Relaxed structures: P63/mmc CuS(0001) on R-3m Bi2Te2Se(0001)

4 cells of CuS(0001) on 3 of Bi2Te2Se(0001), with [2-1-10] along [10-10]; the film is strained by −0.7% and −0.7% in the plane and +0.4% along its normal. The learned potential PET-MAD placed the film on the substrate, for up to three pairs of terminations. DFT then relaxed up to 6 Å on each side of the interface, with the rest of the substrate held and the rest of the film rigid, and the same atoms of each slab alone.

The interface (18 Bi, 24 Cu, 24 S, 9 Se and 18 Te atoms), relaxed in r2SCAN+rVV10:
93
Lattice="0 7.4588 0 -6.4595 -3.7294 0 0 0 57.6" pbc="T T F"
Te -6.451 -3.725 6.684
Te -4.298 0.005 6.684
Te -2.145 3.734 6.684
Bi -4.3 -2.481 8.438
Bi -6.453 1.248 8.438
Bi -2.147 1.248 8.438
Se -6.455 -1.24 10.289
Se -2.148 -1.24 10.289
Se -4.302 2.49 10.289
Bi -4.306 0 12.126
Bi 0 0 12.126
Bi -2.153 3.729 12.126
Te -4.306 -2.486 13.885
Te -2.153 1.243 13.885
Te 0 4.973 13.885
Te -2.153 -1.243 16.989
Te -4.306 2.486 16.989
Te 0 2.486 16.989
Bi -4.306 0 18.748
Bi 0 0 18.748
Bi -2.153 3.729 18.748
Se -4.306 -2.486 20.594
Se -2.153 1.243 20.594
Se 0 4.973 20.594
Bi -2.153 -1.243 22.441
Bi -4.306 2.486 22.441
Bi 0 2.486 22.441
Te -4.306 0 24.2
Te 0 0 24.2
Te -2.153 3.729 24.2
Te -4.306 -2.486 27.304
Te -2.153 1.243 27.304
Te 0 4.972 27.304
Bi -2.153 -1.243 29.063
Bi -4.306 2.486 29.063
Bi 0 2.486 29.063
Se -4.261 0.037 30.936
Se -0.065 0.026 30.934
Se -2.153 3.664 30.935
Bi -2.162 1.237 32.742
Bi -4.313 4.967 32.699
Bi -0.007 4.972 32.733
Te -6.378 -1.21 34.501
Te -4.395 2.551 34.508
Te -2.19 6.118 34.507
Cu -5.5 -0.682 37.008
Cu -5.363 3.053 37.013
Cu -2.206 5.032 37.016
Cu -2.206 1.223 37.285
S -4.357 -2.505 37.564
S -4.377 1.151 37.608
S -1.182 3.137 37.607
S -1.056 6.838 37.612
S -4.354 -2.51 39.696
S -4.364 1.161 39.736
S -1.175 3.116 39.734
S -1.073 6.838 39.738
Cu -3.231 -0.681 40.434
Cu -0.039 1.28 40.434
Cu -3.334 3.06 40.433
Cu -0.05 4.946 40.445
Cu -5.441 -0.61 42.744
S -3.287 -0.61 42.744
Cu -2.211 1.255 42.744
S -0.058 1.255 42.744
Cu -5.441 3.12 42.744
S -3.287 3.12 42.744
Cu -2.211 4.984 42.744
S -0.058 4.984 42.744
Cu -3.287 -0.609 45.072
Cu -0.058 1.256 45.072
Cu -3.287 3.121 45.072
Cu -0.058 4.985 45.072
S -4.364 -2.473 45.778
S -1.135 -0.608 45.778
S -4.364 1.257 45.778
S -1.135 3.121 45.778
S -4.362 -2.48 47.873
S -1.132 -0.616 47.873
S -4.362 1.249 47.873
S -1.132 3.114 47.873
Cu -5.437 -0.614 48.627
Cu -2.207 1.251 48.627
Cu -5.437 3.115 48.627
Cu -2.207 4.98 48.627
S -5.448 -0.617 50.904
Cu -3.294 -0.617 50.922
S -2.218 1.248 50.904
Cu -0.065 1.248 50.922
S -5.448 3.112 50.904
Cu -3.294 3.113 50.922
S -2.218 4.977 50.904
Cu -0.065 4.977 50.922

The strained slab of P63/mmc CuS(0001) alone (24 Cu and 24 S atoms), relaxed in r2SCAN+rVV10:
48
Lattice="0 7.4588 0 -6.4595 -3.7294 0 0 0 26.88" pbc="T T F"
Cu -5.473 -0.621 6.643
Cu -2.243 1.243 6.643
Cu -5.473 3.108 6.643
Cu -2.243 4.973 6.643
S -4.396 -2.485 6.857
S -1.166 -0.621 6.857
S -4.396 1.244 6.857
S -1.166 3.109 6.857
S -4.4 -2.492 9.03
S -1.17 -0.627 9.03
S -4.4 1.238 9.03
S -1.17 3.102 9.03
Cu -3.322 -0.624 9.771
Cu -0.092 1.24 9.771
Cu -3.322 3.105 9.771
Cu -0.092 4.97 9.771
Cu -5.462 -0.616 12.057
S -3.309 -0.616 12.057
Cu -2.232 1.249 12.057
S -0.079 1.249 12.057
Cu -5.462 3.113 12.057
S -3.309 3.113 12.057
Cu -2.232 4.978 12.057
S -0.079 4.978 12.057
Cu -3.309 -0.615 14.384
Cu -0.079 1.25 14.384
Cu -3.309 3.115 14.384
Cu -0.079 4.979 14.384
S -4.386 -2.479 15.091
S -1.156 -0.614 15.091
S -4.386 1.25 15.091
S -1.156 3.115 15.091
S -4.383 -2.487 17.186
S -1.153 -0.622 17.186
S -4.383 1.243 17.186
S -1.153 3.107 17.186
Cu -5.459 -0.62 17.94
Cu -2.229 1.244 17.94
Cu -5.459 3.109 17.94
Cu -2.229 4.974 17.94
S -5.469 -0.623 20.217
Cu -3.316 -0.623 20.235
S -2.24 1.242 20.217
Cu -0.086 1.242 20.235
S -5.469 3.106 20.217
Cu -3.316 3.107 20.235
S -2.24 4.971 20.217
Cu -0.086 4.971 20.235

The interface (18 Bi, 24 Cu, 24 S, 9 Se and 18 Te atoms), relaxed in r2SCAN+rVV10:
93
Lattice="0 7.4588 0 -6.4595 -3.7294 0 0 0 57.6" pbc="T T F"
Te -6.451 -3.725 6.53
Te -4.298 0.005 6.53
Te -2.145 3.734 6.53
Bi -4.3 -2.481 8.285
Bi -6.453 1.248 8.285
Bi -2.147 1.248 8.285
Se -6.455 -1.24 10.136
Se -2.148 -1.24 10.136
Se -4.302 2.49 10.136
Bi -4.306 0 11.972
Bi 0 0 11.972
Bi -2.153 3.729 11.972
Te -4.306 -2.486 13.731
Te -2.153 1.243 13.731
Te 0 4.973 13.731
Te -2.153 -1.243 16.835
Te -4.306 2.486 16.835
Te 0 2.486 16.835
Bi -4.306 0 18.594
Bi 0 0 18.594
Bi -2.153 3.729 18.594
Se -4.306 -2.486 20.441
Se -2.153 1.243 20.441
Se 0 4.973 20.441
Bi -2.153 -1.243 22.287
Bi -4.306 2.486 22.287
Bi 0 2.486 22.287
Te -4.306 0 24.046
Te 0 0 24.046
Te -2.153 3.729 24.046
Te -4.306 -2.486 27.15
Te -2.153 1.243 27.15
Te 0 4.972 27.15
Bi -2.153 -1.243 28.909
Bi -4.306 2.486 28.909
Bi 0 2.486 28.909
Se -4.324 -0.029 30.748
Se -6.426 3.721 30.739
Se -2.175 3.765 30.75
Bi -2.162 1.233 32.554
Bi -4.287 4.966 32.589
Bi -0.005 4.982 32.59
Te -2.138 -1.196 34.342
Te -4.266 2.433 34.331
Te -0.059 2.486 34.335
Cu -0.741 2.997 37.04
Cu -4.064 1.277 37.22
Cu -0.904 6.748 37.282
Cu -4.033 4.922 37.445
S -5.063 -0.629 37.583
S -1.909 1.203 37.551
S -5.207 3.102 37.615
S -1.865 4.814 37.585
Cu -5.115 -0.67 39.829
Cu -1.895 1.192 39.807
Cu -1.89 4.909 39.832
Cu -5.132 3.062 39.854
S -6.204 -2.525 40.579
S -2.96 -0.677 40.577
S -6.197 1.19 40.579
S -2.978 3.051 40.579
S -6.204 -2.544 42.674
S -2.974 -0.679 42.674
S -6.204 1.186 42.674
S -2.974 3.05 42.674
Cu -4.052 1.187 43.381
Cu -0.822 3.051 43.381
Cu -4.052 4.916 43.381
Cu -0.822 6.781 43.381
Cu -5.13 -0.678 45.708
S -4.053 1.187 45.708
Cu -1.9 1.187 45.708
Cu -5.13 3.052 45.708
S -0.823 3.051 45.708
S -4.053 4.916 45.708
Cu -1.9 4.916 45.708
S -0.823 6.781 45.708
Cu -4.072 1.19 48.017
Cu -0.842 3.055 48.017
Cu -4.072 4.919 48.017
Cu -0.842 6.784 48.017
S -6.223 -2.54 48.717
S -2.994 -0.675 48.717
S -6.223 1.19 48.717
S -2.994 3.054 48.717
S -6.234 -2.569 50.903
S -3.005 -0.704 50.903
S -6.234 1.161 50.903
S -3.005 3.025 50.903
Cu -5.158 -0.702 51.121
Cu -1.928 1.163 51.121
Cu -5.158 3.027 51.121
Cu -1.928 4.892 51.121

The strained slab of P63/mmc CuS(0001) alone (24 Cu and 24 S atoms), relaxed in r2SCAN+rVV10:
48
Lattice="0 7.4588 0 -6.4595 -3.7294 0 0 0 26.88" pbc="T T F"
S -5.121 -0.67 6.649
S -1.891 1.195 6.649
S -5.121 3.059 6.649
S -1.891 4.924 6.649
Cu -4.045 1.193 6.662
Cu -0.816 3.058 6.662
Cu -4.045 4.923 6.662
Cu -0.816 6.787 6.662
Cu -5.117 -0.665 8.922
Cu -1.887 1.199 8.922
Cu -5.117 3.064 8.922
Cu -1.887 4.929 8.922
S -6.193 -2.528 9.7
S -2.963 -0.664 9.7
S -6.193 1.201 9.7
S -2.963 3.066 9.7
S -6.193 -2.528 11.792
S -2.963 -0.663 11.792
S -6.193 1.201 11.792
S -2.963 3.066 11.792
Cu -4.041 1.202 12.499
Cu -0.811 3.067 12.499
Cu -4.041 4.931 12.499
Cu -0.811 6.796 12.499
Cu -5.119 -0.662 14.826
S -4.042 1.202 14.826
Cu -1.889 1.203 14.826
Cu -5.119 3.067 14.826
S -0.812 3.067 14.826
S -4.042 4.932 14.826
Cu -1.889 4.932 14.826
S -0.812 6.796 14.826
Cu -4.061 1.206 17.134
Cu -0.831 3.07 17.134
Cu -4.061 4.935 17.134
Cu -0.831 6.8 17.134
S -6.213 -2.524 17.835
S -2.983 -0.66 17.835
S -6.213 1.205 17.835
S -2.983 3.07 17.835
S -6.223 -2.553 20.021
S -2.994 -0.688 20.021
S -6.223 1.176 20.021
S -2.994 3.041 20.021
Cu -5.147 -0.687 20.239
Cu -1.917 1.178 20.239
Cu -5.147 3.043 20.239
Cu -1.917 4.908 20.239
